Relaxed structures from a DFT study of Al substituting for Ni at the coincidence interface of NiAl(110) with Si-terminated 3C-SiC(111)

They can include metastable forms and reference structures, such as a clean host or a free molecule. Learned potentials proposed many of the starting structures, and made any amorphous part.

A periodic cell (Al61C56Ni59Si56), relaxed in r2SCAN with the first 48 atoms held:
232
Lattice="0 8.0993 0 -14.3177 0 0 -0.8607 0.5559 22.5271" pbc="T T T"
Ni -14.124 4.299 0.047
Ni -2.781 4.528 0.047
Al -9.763 6.338 0.011
Al -7.002 6.496 0.005
Ni -11.021 0.296 0.065
Ni -5.818 0.423 0.099
Ni -11.247 4.211 0.06
Ni -5.642 4.622 0.052
Ni -8.423 0.362 0.175
Si -0.983 2.911 19.941
Si -4.018 3.498 19.939
Si -2.995 0.574 19.981
Si -6.059 1.154 20.046
Si -12.248 2.318 19.992
Si -7.07 4.089 19.998
Si -10.185 4.643 19.998
Si -13.252 5.197 19.985
Si -1.98 5.768 19.963
Si -5.034 6.35 19.972
Si -8.126 6.944 19.963
Si -11.228 7.547 19.997
Si -14.271 8.115 19.969
Si -9.154 1.729 20.083
C -5.705 2.917 20.533
C -12.92 6.954 20.512
C -13.958 1.771 20.632
C -2.678 2.324 20.575
C -11.867 4.051 20.627
C -14.94 4.632 20.563
C -3.672 5.217 20.558
C -6.752 5.821 20.614
C -9.829 6.373 20.64
C -1.64 7.537 20.566
C -7.776 0.564 20.729
C -10.888 1.192 20.685
C -8.787 3.513 20.653
C -4.682 8.102 20.661
Ni -14.864 0.825 22.399
Ni -3.714 1.017 22.411
Al -13.605 2.851 22.443
Al -10.721 2.905 22.385
Al -2.242 3.004 22.447
Ni -9.293 4.966 22.406
Al -13.447 6.874 22.447
Al -7.948 3.015 22.503
Al -5.167 3.062 22.468
Al -2.092 6.977 22.46
Al -5.022 7.127 22.519
Al -1.28 0.368 1.838
Al -12.691 0.32 1.908
Al -4.183 0.414 1.938
Ni -14.181 2.361 1.926
Ni -5.65 2.442 1.938
Ni -2.781 2.419 1.883
Ni -14.106 6.414 1.86
Ni -11.242 6.382 1.925
Ni -2.699 6.46 1.932
Ni -11.273 2.319 1.979
Ni -8.473 2.375 1.976
Al -12.704 4.366 1.979
Al -9.842 4.376 1.989
Al -7.051 4.433 1.989
Al -1.283 4.413 1.956
Al -4.184 4.453 1.986
Ni -8.426 6.448 2.026
Ni -5.602 6.497 2.021
Al -9.85 0.337 2.094
Al -7.042 0.391 2.107
Ni -2.71 0.338 3.89
Ni -14.169 0.368 3.881
Al -1.314 2.37 3.944
Al -1.253 6.435 3.931
Ni -5.573 0.339 4.014
Ni -11.323 0.372 4.024
Al -12.744 2.367 3.979
Al -9.868 2.38 4.046
Al -7.015 2.39 4.044
Al -4.163 2.382 3.982
Ni -14.159 4.386 3.974
Ni -11.303 4.383 3.998
Ni -8.45 4.406 4.007
Ni -5.597 4.424 3.987
Ni -2.721 4.418 3.972
Al -12.728 6.425 3.972
Al -9.893 6.414 4.043
Al -7.02 6.424 4.045
Al -4.139 6.437 3.983
Ni -8.453 0.35 4.11
Al -1.286 0.344 5.921
Al -12.774 0.345 6.004
Al -4.117 0.339 5.971
Ni -14.2 2.381 5.984
Ni -11.329 2.373 6.047
Ni -2.734 2.381 6.029
Al -12.741 4.401 6.016
Al -7.014 4.375 6.046
Al -4.164 4.378 5.985
Al -1.288 4.388 5.955
Ni -14.19 6.401 5.991
Ni -5.569 6.409 6.025
Ni -2.695 6.396 5.978
Al -9.912 0.346 6.069
Al -6.978 0.345 6.054
Ni -8.436 2.339 6.095
Ni -5.555 2.345 6.073
Al -9.884 4.394 6.057
Ni -11.337 6.433 6.067
Ni -8.439 6.437 6.053
Ni -2.69 0.249 7.942
Ni -2.709 4.415 7.941
Ni -8.41 0.347 8.031
Ni -5.496 0.283 8.022
Ni -14.253 0.403 7.978
Al -12.814 2.373 8.01
Al -1.368 2.356 8.034
Ni -14.242 4.366 7.993
Al -12.82 6.434 8.034
Al -9.862 6.411 8.041
Al -4.105 6.381 8.005
Al -1.251 6.41 8.045
Ni -11.349 0.352 8.113
Al -6.956 2.346 8.126
Al -4.109 2.326 8.128
Al -9.897 2.369 8.08
Ni -11.363 4.388 8.119
Ni -8.434 4.367 8.094
Ni -5.54 4.365 8.055
Al -6.985 6.393 8.061
Al -6.938 0.288 10.041
Al -4.079 0.281 10.026
Al -1.342 0.313 10.01
Al -9.816 0.419 10.049
Al -12.896 0.454 9.997
Ni -11.492 2.347 10.05
Al -12.892 4.302 10.007
Al -4.113 4.341 10.005
Al -6.983 4.42 10.049
Al -1.37 4.372 10.001
Ni -5.444 6.382 10.016
Ni -8.456 2.298 10.111
Ni -14.409 2.415 10.055
Al -9.833 4.306 10.066
Ni -2.64 6.324 10.052
Ni -8.419 6.517 10.056
Ni -5.52 2.239 10.249
Al -11.331 6.428 10.278
Ni -14.08 6.468 10.291
Ni -2.772 2.285 10.836
Si -12.184 2.298 12.33
Si -2.06 5.788 12.328
Si -5.125 6.342 12.325
Si -6.08 1.164 12.423
Si -9.12 1.745 12.39
Si -0.935 2.855 12.363
Si -13.284 5.231 12.44
Si -8.169 6.895 12.375
Si -14.245 8.002 12.421
Si -3.022 0.543 12.474
Si -4.093 3.434 12.481
Si -7.143 4.033 12.49
Si -10.203 4.641 12.505
Si -11.189 7.487 12.544
C -7.786 0.557 13.046
C -13.898 1.69 13.002
C -2.669 2.303 13.047
C -0.672 4.617 13.014
C -3.742 5.198 13.025
C -4.732 8.076 13.041
C -10.832 1.157 13.056
C -5.774 2.88 13.118
C -8.836 3.467 13.116
C -11.914 4.041 13.063
C -6.792 5.784 13.081
C -12.891 6.924 13.147
C -1.653 7.496 13.053
C -9.83 6.357 13.152
Si -13.922 1.716 14.921
Si -0.654 4.616 14.922
Si -3.722 5.199 14.928
Si -1.657 7.502 14.948
Si -4.732 8.081 14.942
Si -7.792 0.566 14.951
Si -10.852 1.154 14.961
Si -2.682 2.305 14.953
Si -5.763 2.88 14.998
Si -8.825 3.461 14.999
Si -11.898 4.038 14.962
Si -6.779 5.783 14.96
Si -9.831 6.357 15.01
Si -12.902 6.925 15.007
C -1.314 1.151 15.546
C -2.347 4.05 15.543
C -12.556 0.58 15.581
C -4.383 1.724 15.572
C -7.46 2.302 15.614
C -10.527 2.889 15.607
C -13.601 3.46 15.55
C -5.411 4.631 15.58
C -8.468 5.204 15.613
C -11.536 5.774 15.611
C -14.613 6.351 15.573
C -3.362 6.936 15.556
C -6.427 7.522 15.581
C -9.489 8.109 15.603
Si -1.321 1.157 17.444
Si -13.596 3.472 17.449
Si -2.341 4.057 17.437
Si -12.567 0.583 17.471
Si -4.385 1.73 17.471
Si -7.45 2.307 17.513
Si -10.52 2.89 17.504
Si -5.403 4.633 17.466
Si -8.466 5.201 17.489
Si -11.541 5.777 17.492
Si -14.61 6.359 17.465
Si -3.356 6.942 17.454
Si -6.421 7.527 17.471
Si -9.493 8.113 17.491
C -3.018 0.584 18.079
C -6.085 1.151 18.126
C -12.232 2.322 18.104
C -0.979 2.899 18.053
C -4.031 3.48 18.051
C -7.101 4.06 18.104
C -10.166 4.632 18.115
C -13.24 5.201 18.079
C -1.991 5.794 18.062
C -5.056 6.38 18.081
C -8.125 6.957 18.095
C -11.189 7.534 18.106
C -14.272 8.118 18.071
C -9.153 1.741 18.165

A periodic cell (Al61C56Ni59Si56), relaxed in r2SCAN with the first 48 atoms held:
232
Lattice="0 8.0993 0 -14.3177 0 0 -0.8607 0.5559 22.5271" pbc="T T T"
Ni -14.124 4.299 0.047
Ni -2.781 4.528 0.047
Al -9.763 6.338 0.011
Al -7.002 6.496 0.005
Ni -11.021 0.296 0.065
Ni -5.818 0.423 0.099
Ni -11.247 4.211 0.06
Ni -5.642 4.622 0.052
Ni -8.423 0.362 0.175
Si -0.983 2.911 19.941
Si -4.018 3.498 19.939
Si -2.995 0.574 19.981
Si -6.059 1.154 20.046
Si -12.248 2.318 19.992
Si -7.07 4.089 19.998
Si -10.185 4.643 19.998
Si -13.252 5.197 19.985
Si -1.98 5.768 19.963
Si -5.034 6.35 19.972
Si -8.126 6.944 19.963
Si -11.228 7.547 19.997
Si -14.271 8.115 19.969
Si -9.154 1.729 20.083
C -5.705 2.917 20.533
C -12.92 6.954 20.512
C -13.958 1.771 20.632
C -2.678 2.324 20.575
C -11.867 4.051 20.627
C -14.94 4.632 20.563
C -3.672 5.217 20.558
C -6.752 5.821 20.614
C -9.829 6.373 20.64
C -1.64 7.537 20.566
C -7.776 0.564 20.729
C -10.888 1.192 20.685
C -8.787 3.513 20.653
C -4.682 8.102 20.661
Ni -14.864 0.825 22.399
Ni -3.714 1.017 22.411
Al -13.605 2.851 22.443
Al -10.721 2.905 22.385
Al -2.242 3.004 22.447
Ni -9.293 4.966 22.406
Al -13.447 6.874 22.447
Al -7.948 3.015 22.503
Al -5.167 3.062 22.468
Al -2.092 6.977 22.46
Al -5.022 7.127 22.519
Al -1.275 0.378 1.835
Al -12.687 0.333 1.907
Al -4.182 0.424 1.938
Ni -14.178 2.372 1.921
Ni -2.779 2.427 1.879
Ni -5.649 2.455 1.933
Ni -14.102 6.424 1.861
Ni -11.236 6.4 1.93
Ni -2.697 6.471 1.932
Ni -11.268 2.333 1.972
Ni -8.469 2.394 1.972
Al -12.698 4.381 1.974
Al -9.837 4.392 1.988
Al -7.048 4.448 1.993
Al -1.283 4.427 1.953
Al -4.181 4.467 1.989
Ni -8.422 6.464 2.034
Ni -5.603 6.507 2.028
Al -9.843 0.354 2.095
Al -7.041 0.407 2.11
Ni -14.164 0.404 3.877
Ni -2.7 0.366 3.883
Al -1.308 2.403 3.935
Al -1.24 6.469 3.932
Ni -11.311 0.401 4.022
Ni -5.571 0.371 4.018
Al -12.739 2.399 3.966
Al -9.859 2.411 4.042
Al -7.013 2.421 4.043
Al -4.148 2.414 3.971
Ni -14.154 4.421 3.958
Ni -11.294 4.411 3.99
Ni -8.445 4.435 4.014
Ni -5.593 4.458 3.995
Ni -2.71 4.456 3.975
Al -9.886 6.446 4.047
Al -12.721 6.457 3.972
Al -4.133 6.47 3.989
Ni -8.445 0.378 4.123
Al -7.018 6.457 4.061
Al -1.269 0.394 5.919
Al -12.774 0.395 5.985
Al -4.098 0.386 5.965
Ni -14.195 2.434 5.967
Ni -11.338 2.419 6.018
Ni -5.52 2.4 6.027
Ni -2.707 2.436 6.02
Al -4.149 4.431 5.989
Al -1.269 4.441 5.952
Al -12.739 4.457 5.997
Ni -2.667 6.446 5.978
Ni -14.165 6.458 6.011
Ni -5.564 6.462 6.04
Al -9.89 0.403 6.077
Al -6.98 0.395 6.077
Ni -8.432 2.393 6.102
Al -7.013 4.43 6.063
Al -9.87 4.451 6.065
Ni -11.326 6.487 6.068
Ni -8.452 6.49 6.076
Ni -2.657 0.316 7.934
Ni -2.684 4.46 7.943
Ni -5.454 0.326 8.021
Ni -14.217 0.465 7.986
Ni -11.37 0.465 8.032
Al -6.883 2.403 8.034
Al -1.338 2.417 8.043
Al -12.817 2.457 8
Al -9.946 2.464 8.047
Ni -14.221 4.433 7.985
Al -4.056 6.433 7.99
Ni -8.429 0.479 8.147
Al -4.084 2.381 8.108
Ni -5.519 4.434 8.072
Ni -11.378 4.465 8.066
Al -12.788 6.512 8.082
Al -9.906 6.507 8.086
Al -6.984 6.465 8.052
Al -1.227 6.471 8.052
Ni -8.421 4.424 8.171
Al -4.022 0.347 10.007
Al -1.301 0.406 10.009
Al -12.822 0.469 10.014
Ni -14.304 2.495 10.05
Ni -11.514 2.459 10.023
Al -4.06 4.362 10.012
Al -1.32 4.419 10.011
Al -12.828 4.515 10.008
Al -9.988 4.616 10.043
Ni -5.334 6.418 10.007
Al -6.825 8.326 10.036
Al -9.968 0.411 10.081
Al -6.918 4.639 10.095
Ni -2.596 6.37 10.067
Ni -8.429 6.62 10.052
Ni -11.402 6.654 10.143
Ni -5.582 2.273 10.212
Al -8.344 2.463 10.22
Ni -14.165 6.565 10.319
Ni -2.747 2.328 10.857
Si -12.204 2.283 12.317
Si -2.061 5.786 12.34
Si -5.122 6.338 12.325
Si -6.1 1.153 12.439
Si -0.935 2.856 12.369
Si -13.297 5.226 12.43
Si -8.178 6.881 12.373
Si -11.219 7.414 12.412
Si -14.272 7.989 12.417
Si -3.031 0.54 12.476
Si -9.155 1.673 12.515
Si -4.094 3.436 12.488
Si -7.149 4.022 12.509
Si -10.2 4.592 12.491
C -10.874 1.099 13.041
C -13.912 1.676 13
C -2.676 2.299 13.05
C -0.678 4.612 13.022
C -3.745 5.196 13.033
C -4.744 8.073 13.044
C -7.788 0.528 13.084
C -5.778 2.873 13.118
C -8.84 3.428 13.128
C -11.921 4.022 13.05
C -6.794 5.775 13.082
C -9.846 6.326 13.12
C -12.905 6.912 13.131
C -1.673 7.492 13.068
Si -13.93 1.706 14.919
Si -0.659 4.61 14.925
Si -3.726 5.194 14.934
Si -4.738 8.076 14.947
Si -7.796 0.549 14.976
Si -10.873 1.127 14.953
Si -2.686 2.3 14.955
Si -5.767 2.872 15.003
Si -8.83 3.444 15.01
Si -11.905 4.026 14.951
Si -6.783 5.773 14.963
Si -9.845 6.343 14.985
Si -12.909 6.916 14.99
Si -1.667 7.496 14.955
C -1.321 1.146 15.549
C -13.607 3.451 15.549
C -2.353 4.044 15.547
C -12.569 0.567 15.582
C -4.388 1.718 15.574
C -7.462 2.29 15.623
C -10.537 2.87 15.598
C -5.417 4.623 15.582
C -8.477 5.194 15.605
C -11.543 5.763 15.601
C -14.618 6.346 15.572
C -3.37 6.931 15.563
C -6.429 7.509 15.591
C -9.5 8.092 15.598
Si -1.324 1.153 17.445
Si -13.599 3.467 17.447
Si -2.344 4.053 17.439
Si -12.573 0.575 17.471
Si -4.387 1.725 17.474
Si -7.453 2.302 17.519
Si -10.526 2.881 17.5
Si -5.406 4.627 17.468
Si -8.472 5.196 17.485
Si -11.545 5.771 17.484
Si -14.612 6.354 17.463
Si -3.36 6.938 17.457
Si -6.422 7.52 17.478
Si -9.501 8.104 17.489
C -3.021 0.58 18.081
C -6.087 1.145 18.129
C -12.236 2.315 18.103
C -0.982 2.896 18.054
C -4.034 3.476 18.052
C -7.105 4.056 18.104
C -10.17 4.625 18.11
C -13.242 5.196 18.078
C -1.993 5.79 18.063
C -5.059 6.374 18.085
C -8.13 6.951 18.094
C -11.194 7.527 18.105
C -14.276 8.114 18.072
C -9.157 1.733 18.163

A periodic cell (Al61C56Ni59Si56), relaxed in r2SCAN with the first 48 atoms held:
232
Lattice="0 8.0993 0 -14.3177 0 0 -0.8607 0.5559 22.5271" pbc="T T T"
Ni -14.124 4.299 0.047
Ni -2.781 4.528 0.047
Al -9.763 6.338 0.011
Al -7.002 6.496 0.005
Ni -11.021 0.296 0.065
Ni -5.818 0.423 0.099
Ni -11.247 4.211 0.06
Ni -5.642 4.622 0.052
Ni -8.423 0.362 0.175
Si -0.983 2.911 19.941
Si -4.018 3.498 19.939
Si -2.995 0.574 19.981
Si -6.059 1.154 20.046
Si -12.248 2.318 19.992
Si -7.07 4.089 19.998
Si -10.185 4.643 19.998
Si -13.252 5.197 19.985
Si -1.98 5.768 19.963
Si -5.034 6.35 19.972
Si -8.126 6.944 19.963
Si -11.228 7.547 19.997
Si -14.271 8.115 19.969
Si -9.154 1.729 20.083
C -5.705 2.917 20.533
C -12.92 6.954 20.512
C -13.958 1.771 20.632
C -2.678 2.324 20.575
C -11.867 4.051 20.627
C -14.94 4.632 20.563
C -3.672 5.217 20.558
C -6.752 5.821 20.614
C -9.829 6.373 20.64
C -1.64 7.537 20.566
C -7.776 0.564 20.729
C -10.888 1.192 20.685
C -8.787 3.513 20.653
C -4.682 8.102 20.661
Ni -14.864 0.825 22.399
Ni -3.714 1.017 22.411
Al -13.605 2.851 22.443
Al -10.721 2.905 22.385
Al -2.242 3.004 22.447
Ni -9.293 4.966 22.406
Al -13.447 6.874 22.447
Al -7.948 3.015 22.503
Al -5.167 3.062 22.468
Al -2.092 6.977 22.46
Al -5.022 7.127 22.519
Al -1.284 0.362 1.833
Al -12.69 0.313 1.902
Al -4.187 0.406 1.942
Ni -14.183 2.354 1.919
Ni -5.651 2.435 1.937
Ni -2.786 2.413 1.881
Ni -14.107 6.408 1.86
Ni -11.237 6.377 1.925
Ni -2.703 6.455 1.932
Ni -11.266 2.313 1.972
Ni -8.467 2.367 1.977
Al -12.701 4.359 1.973
Al -9.836 4.369 1.987
Al -7.049 4.426 1.992
Al -4.186 4.446 1.986
Al -1.287 4.407 1.951
Ni -8.42 6.437 2.029
Ni -5.606 6.489 2.027
Al -9.841 0.326 2.094
Al -7.04 0.381 2.112
Ni -2.712 0.321 3.89
Ni -14.174 0.358 3.867
Al -1.319 2.354 3.93
Al -1.251 6.42 3.929
Ni -5.58 0.32 4.033
Ni -11.317 0.351 4.008
Al -12.742 2.351 3.965
Al -9.865 2.362 4.038
Al -7.01 2.374 4.047
Al -4.166 2.365 3.986
Ni -14.164 4.369 3.956
Ni -11.297 4.364 3.989
Ni -8.445 4.389 4.015
Ni -5.599 4.409 3.991
Ni -2.723 4.403 3.971
Al -12.733 6.408 3.956
Al -9.882 6.399 4.048
Al -4.136 6.422 3.983
Ni -8.444 0.337 4.128
Al -7.028 6.408 4.068
Al -1.278 0.319 5.913
Al -1.279 4.367 5.943
Al -12.787 0.324 5.968
Al -4.106 0.32 5.973
Ni -11.326 2.344 6.027
Ni -14.211 2.358 5.957
Ni -2.713 2.357 6.026
Al -12.747 4.375 5.99
Al -4.158 4.35 5.986
Ni -14.175 6.377 5.998
Ni -11.368 6.408 6.026
Ni -5.547 6.391 6.023
Ni -2.683 6.37 5.976
Al -9.902 0.317 6.071
Al -6.994 0.314 6.091
Ni -8.438 2.318 6.077
Ni -5.562 2.318 6.083
Al -9.88 4.373 6.058
Al -7.02 4.352 6.067
Ni -8.455 6.412 6.112
Ni -2.657 0.218 7.933
Ni -2.68 4.387 7.932
Ni -5.463 0.261 8.028
Ni -14.229 0.359 7.972
Ni -11.406 0.376 8.009
Al -12.845 2.357 7.979
Ni -14.225 4.347 7.971
Al -6.937 6.349 8.042
Al -4.079 6.348 8.008
Al -9.993 6.387 8.031
Al -1.229 6.382 8.04
Ni -8.445 0.237 8.149
Al -9.913 2.332 8.057
Al -6.976 2.3 8.118
Al -4.078 2.296 8.107
Al -1.341 2.327 8.05
Ni -11.387 4.343 8.061
Ni -5.517 4.323 8.055
Al -12.791 6.41 8.085
Ni -8.467 4.357 8.166
Al -12.845 0.33 9.996
Al -6.85 0.324 10.039
Al -1.306 0.312 10.012
Ni -11.601 2.354 10.006
Al -4.061 4.32 9.995
Al -1.323 4.334 9.999
Al -12.838 4.419 10.003
Ni -2.596 6.294 10.048
Ni -5.434 6.353 10.013
Al -4.02 8.332 10.02
Al -10.057 0.437 10.056
Ni -8.533 2.184 10.073
Ni -14.318 2.4 10.069
Al -10.016 4.216 10.063
Al -6.904 4.227 10.056
Ni -5.41 2.213 10.198
Al -8.506 6.363 10.201
Ni -11.313 6.538 10.162
Ni -14.166 6.439 10.315
Ni -2.715 2.267 10.838
Si -12.193 2.299 12.312
Si -2.053 5.792 12.328
Si -5.13 6.354 12.332
Si -6.078 1.179 12.428
Si -9.123 1.752 12.377
Si -0.935 2.86 12.376
Si -13.29 5.241 12.419
Si -11.188 7.447 12.423
Si -14.259 8.009 12.419
Si -3.021 0.546 12.483
Si -4.092 3.437 12.475
Si -7.148 4.073 12.5
Si -10.183 4.644 12.501
Si -8.153 6.932 12.556
C -10.84 1.137 13.015
C -13.903 1.693 13.002
C -2.673 2.308 13.049
C -11.91 4.048 13.042
C -0.672 4.62 13.017
C -3.742 5.203 13.019
C -4.733 8.087 13.047
C -7.781 0.595 13.083
C -5.777 2.9 13.113
C -8.83 3.47 13.12
C -6.777 5.801 13.131
C -12.886 6.931 13.118
C -1.659 7.498 13.063
C -9.843 6.361 13.166
Si -10.856 1.15 14.931
Si -13.922 1.718 14.919
Si -11.898 4.041 14.948
Si -0.652 4.619 14.921
Si -3.721 5.203 14.927
Si -4.732 8.088 14.947
Si -7.791 0.586 14.979
Si -2.682 2.309 14.955
Si -5.763 2.89 14.998
Si -8.825 3.466 14.998
Si -6.772 5.791 14.994
Si -9.844 6.361 15.02
Si -12.898 6.931 14.985
Si -1.659 7.505 14.951
C -1.314 1.155 15.547
C -13.599 3.463 15.547
C -2.347 4.054 15.544
C -12.556 0.582 15.572
C -4.384 1.731 15.573
C -7.457 2.317 15.627
C -10.529 2.887 15.593
C -5.406 4.635 15.591
C -8.472 5.21 15.618
C -11.543 5.776 15.609
C -14.609 6.356 15.566
C -3.363 6.94 15.559
C -6.426 7.534 15.597
C -9.493 8.115 15.603
Si -1.32 1.159 17.444
Si -13.595 3.473 17.446
Si -2.339 4.06 17.437
Si -12.567 0.584 17.465
Si -4.384 1.733 17.473
Si -7.449 2.315 17.521
Si -10.523 2.89 17.496
Si -5.4 4.634 17.473
Si -8.469 5.204 17.493
Si -11.545 5.778 17.49
Si -14.607 6.361 17.461
Si -3.356 6.944 17.455
Si -6.42 7.533 17.481
Si -9.497 8.117 17.491
C -3.017 0.586 18.079
C -6.084 1.156 18.132
C -12.232 2.322 18.101
C -0.978 2.901 18.052
C -4.028 3.482 18.054
C -7.101 4.066 18.109
C -10.169 4.632 18.113
C -13.241 5.201 18.079
C -1.989 5.797 18.061
C -5.056 6.383 18.085
C -8.127 6.961 18.097
C -11.191 7.534 18.105
C -14.271 8.12 18.069
C -9.154 1.744 18.165

A periodic cell (Al61C56Ni59Si56), relaxed in r2SCAN with the first 48 atoms held:
232
Lattice="0 8.0993 0 -14.3177 0 0 -0.8607 0.5559 22.5271" pbc="T T T"
Ni -14.124 4.299 0.047
Ni -2.781 4.528 0.047
Al -9.763 6.338 0.011
Al -7.002 6.496 0.005
Ni -11.021 0.296 0.065
Ni -5.818 0.423 0.099
Ni -11.247 4.211 0.06
Ni -5.642 4.622 0.052
Ni -8.423 0.362 0.175
Si -0.983 2.911 19.941
Si -4.018 3.498 19.939
Si -2.995 0.574 19.981
Si -6.059 1.154 20.046
Si -12.248 2.318 19.992
Si -7.07 4.089 19.998
Si -10.185 4.643 19.998
Si -13.252 5.197 19.985
Si -1.98 5.768 19.963
Si -5.034 6.35 19.972
Si -8.126 6.944 19.963
Si -11.228 7.547 19.997
Si -14.271 8.115 19.969
Si -9.154 1.729 20.083
C -5.705 2.917 20.533
C -12.92 6.954 20.512
C -13.958 1.771 20.632
C -2.678 2.324 20.575
C -11.867 4.051 20.627
C -14.94 4.632 20.563
C -3.672 5.217 20.558
C -6.752 5.821 20.614
C -9.829 6.373 20.64
C -1.64 7.537 20.566
C -7.776 0.564 20.729
C -10.888 1.192 20.685
C -8.787 3.513 20.653
C -4.682 8.102 20.661
Ni -14.864 0.825 22.399
Ni -3.714 1.017 22.411
Al -13.605 2.851 22.443
Al -10.721 2.905 22.385
Al -2.242 3.004 22.447
Ni -9.293 4.966 22.406
Al -13.447 6.874 22.447
Al -7.948 3.015 22.503
Al -5.167 3.062 22.468
Al -2.092 6.977 22.46
Al -5.022 7.127 22.519
Al -1.281 0.373 1.829
Al -12.69 0.327 1.898
Al -4.192 0.42 1.928
Ni -14.182 2.369 1.934
Ni -2.78 2.419 1.885
Ni -5.648 2.451 1.937
Ni -14.107 6.422 1.864
Ni -11.24 6.394 1.93
Ni -2.701 6.464 1.933
Ni -11.271 2.324 1.973
Ni -8.468 2.384 1.971
Al -12.703 4.373 1.982
Al -9.843 4.384 1.992
Al -7.048 4.439 1.991
Al -1.285 4.418 1.96
Al -4.177 4.457 1.994
Ni -8.419 6.452 2.029
Ni -5.6 6.499 2.026
Al -9.835 0.344 2.08
Al -7.037 0.397 2.108
Ni -2.729 0.35 3.849
Ni -14.17 0.376 3.853
Al -1.251 6.439 3.943
Ni -5.567 0.349 4.02
Ni -11.296 0.38 3.974
Al -12.75 2.382 3.983
Al -9.86 2.395 4.037
Al -7.008 2.402 4.044
Al -4.159 2.395 3.993
Al -1.309 2.387 3.957
Ni -14.162 4.401 3.983
Ni -11.308 4.391 4.011
Ni -8.442 4.418 4.011
Ni -5.595 4.438 3.992
Ni -2.71 4.426 3.995
Al -12.73 6.43 3.975
Al -9.885 6.422 4.044
Al -4.133 6.446 3.993
Ni -8.446 0.362 4.104
Al -7.02 6.437 4.059
Al -1.338 0.358 5.827
Al -12.717 0.363 5.894
Al -4.114 0.361 5.992
Ni -11.313 2.396 6.026
Al -12.748 4.421 6.02
Al -4.168 4.398 5.995
Al -1.273 4.403 5.981
Ni -5.562 6.434 6.035
Ni -2.695 6.41 6.003
Al -9.897 0.367 6.058
Al -6.979 0.364 6.056
Ni -14.205 2.345 6.079
Ni -8.431 2.361 6.086
Ni -5.558 2.363 6.082
Ni -2.726 2.407 6.056
Al -9.87 4.418 6.052
Al -7.013 4.398 6.054
Ni -11.329 6.447 6.07
Ni -14.172 6.457 6.068
Ni -8.452 6.459 6.08
Ni -5.518 0.312 8.037
Ni -2.596 0.283 7.957
Al -14.223 0.42 7.986
Ni -11.406 0.427 8.015
Ni -8.413 0.368 8.034
Al -12.716 2.501 8.039
Ni -14.218 4.385 8.028
Ni -2.758 4.44 7.971
Al -4.11 6.429 8.022
Al -4.137 2.343 8.131
Al -9.882 2.394 8.083
Al -6.975 2.376 8.14
Al -1.438 2.466 8.119
Ni -11.292 4.431 8.093
Ni -8.442 4.406 8.108
Ni -5.549 4.396 8.07
Al -1.292 6.341 8.072
Al -12.714 6.395 8.115
Al -6.986 6.42 8.067
Al -9.889 6.468 8.1
Al -4.086 0.306 10.023
Al -9.874 0.382 10.035
Ni -14.295 2.433 10.015
Al -4.116 4.364 10.026
Al -12.781 4.463 10.047
Ni -5.453 6.407 10.028
Al -6.967 0.332 10.056
Al -12.697 0.42 10.111
Al -1.371 0.363 10.13
Ni -8.529 2.313 10.117
Ni -11.446 2.426 10.062
Al -7.001 4.432 10.062
Al -1.321 4.396 10.058
Al -9.881 4.459 10.074
Ni -2.637 6.335 10.076
Ni -8.386 6.532 10.068
Ni -11.302 6.584 10.178
Ni -5.52 2.263 10.263
Ni -14.131 6.565 10.255
Ni -2.748 2.314 10.856
Si -12.185 2.292 12.334
Si -2.069 5.785 12.348
Si -5.129 6.337 12.335
Si -6.086 1.161 12.431
Si -9.136 1.732 12.388
Si -0.941 2.858 12.38
Si -13.288 5.226 12.436
Si -8.166 6.888 12.379
Si -11.2 7.438 12.423
Si -14.263 7.995 12.439
Si -3.03 0.544 12.489
Si -4.102 3.434 12.492
Si -7.152 4.022 12.499
Si -10.201 4.623 12.501
C -7.79 0.55 13.045
C -10.844 1.12 13.032
C -13.907 1.685 13.002
C -0.676 4.617 13.024
C -3.749 5.195 13.038
C -4.737 8.073 13.047
C -2.678 2.302 13.06
C -5.779 2.875 13.126
C -8.841 3.448 13.122
C -11.917 4.033 13.064
C -6.793 5.774 13.087
C -9.837 6.347 13.13
C -12.895 6.917 13.129
C -1.666 7.493 13.071
Si -10.857 1.138 14.94
Si -13.926 1.711 14.924
Si -0.656 4.614 14.928
Si -3.727 5.196 14.938
Si -4.736 8.078 14.949
Si -7.797 0.561 14.951
Si -2.686 2.304 14.963
Si -5.768 2.876 15.005
Si -8.83 3.452 14.999
Si -11.9 4.032 14.959
Si -6.783 5.776 14.964
Si -9.838 6.353 14.992
Si -12.902 6.922 14.992
Si -1.663 7.499 14.961
C -12.56 0.574 15.576
C -1.317 1.15 15.552
C -4.387 1.721 15.578
C -7.464 2.296 15.618
C -10.533 2.876 15.6
C -13.604 3.456 15.552
C -2.351 4.048 15.55
C -5.416 4.627 15.587
C -8.475 5.199 15.607
C -11.539 5.771 15.604
C -14.613 6.35 15.573
C -3.367 6.933 15.565
C -6.431 7.518 15.582
C -9.493 8.102 15.598
Si -1.322 1.155 17.447
Si -13.597 3.469 17.45
Si -2.342 4.056 17.441
Si -12.568 0.579 17.468
Si -4.387 1.727 17.476
Si -7.453 2.304 17.515
Si -10.523 2.884 17.499
Si -5.406 4.63 17.47
Si -8.47 5.199 17.485
Si -11.542 5.775 17.486
Si -14.609 6.357 17.465
Si -3.359 6.94 17.459
Si -6.424 7.525 17.472
Si -9.496 8.109 17.487
C -3.019 0.582 18.082
C -6.087 1.148 18.129
C -12.234 2.318 18.103
C -0.981 2.898 18.055
C -4.033 3.478 18.053
C -7.104 4.058 18.105
C -10.169 4.628 18.112
C -13.24 5.199 18.079
C -1.991 5.793 18.064
C -5.059 6.378 18.084
C -8.128 6.954 18.094
C -11.191 7.531 18.104
C -14.273 8.116 18.071
C -9.156 1.737 18.164
